Relaxed structures: Tl2WBr6

In Tl2WBr6, every Tl atom was replaced by Na or In. Each began in the structure of Tl2WBr6, and the atoms and the lattice relaxed within its symmetry.

Tl2WBr6 (Fm-3m), unstable to distortion according to a learned potential, relaxed in LDA (Quantum ESPRESSO):
{"group": "Fm-3m", "cell": {"a": 9.917}, "sites": [["Br", "24e", 0, 0, 0.2501], ["Tl", "8c", 0.25, 0.25, 0.25], ["W", "4a", 0, 0, 0]]}

Tl2WBr6 (Fm-3m), unstable to distortion according to a learned potential, relaxed in BEEF-vdW (VASP):
{"group": "Fm-3m", "cell": {"a": 10.711}, "sites": [["Br", "24e", 0, 0, 0.2381], ["Tl", "8c", 0.25, 0.25, 0.25], ["W", "4a", 0, 0, 0]]}

Na2WBr6 (Fm-3m), unstable to distortion according to a learned potential, relaxed in PBEsol (GPAW):
{"group": "Fm-3m", "cell": {"a": 10.079}, "sites": [["Br", "24e", 0, 0, 0.2482], ["Na", "8c", 0.25, 0.25, 0.25], ["W", "4a", 0, 0, 0]]}

Na2WBr6 (Fm-3m), unstable to distortion according to a learned potential, relaxed in LDA (Quantum ESPRESSO):
{"group": "Fm-3m", "cell": {"a": 9.875}, "sites": [["Br", "24e", 0, 0, 0.2514], ["Na", "8c", 0.25, 0.25, 0.25], ["W", "4a", 0, 0, 0]]}

Na2WBr6 (Fm-3m), unstable to distortion according to a learned potential, relaxed in BEEF-vdW (VASP):
{"group": "Fm-3m", "cell": {"a": 10.404}, "sites": [["Br", "24e", 0, 0, 0.2442], ["Na", "8c", 0.25, 0.25, 0.25], ["W", "4a", 0, 0, 0]]}

Na2WBr6 (Fm-3m), unstable to distortion according to a learned potential, relaxed in HSE06 (our DFT code):
{"group": "Fm-3m", "cell": {"a": 10.264}, "sites": [["Br", "24e", 0, 0, 0.244], ["Na", "8c", 0.25, 0.25, 0.25], ["W", "4a", 0, 0, 0]]}

In2WBr6 (Fm-3m), unstable to distortion according to a learned potential, relaxed in PBEsol (GPAW):
{"group": "Fm-3m", "cell": {"a": 10.078}, "sites": [["Br", "24e", 0, 0, 0.2475], ["In", "8c", 0.25, 0.25, 0.25], ["W", "4a", 0, 0, 0]]}

In2WBr6 (Fm-3m), unstable to distortion according to a learned potential, relaxed in LDA (Quantum ESPRESSO):
{"group": "Fm-3m", "cell": {"a": 9.891}, "sites": [["Br", "24e", 0, 0, 0.2503], ["In", "8c", 0.25, 0.25, 0.25], ["W", "4a", 0, 0, 0]]}

In2WBr6 (Fm-3m), unstable to distortion according to a learned potential, relaxed in BEEF-vdW (VASP):
{"group": "Fm-3m", "cell": {"a": 10.607}, "sites": [["Br", "24e", 0, 0, 0.2399], ["In", "8c", 0.25, 0.25, 0.25], ["W", "4a", 0, 0, 0]]}

In2WBr6 (Fm-3m), unstable to distortion according to a learned potential, relaxed in HSE06 (our DFT code):
{"group": "Fm-3m", "cell": {"a": 10.386}, "sites": [["Br", "24e", 0, 0, 0.2409], ["In", "8c", 0.25, 0.25, 0.25], ["W", "4a", 0, 0, 0]]}
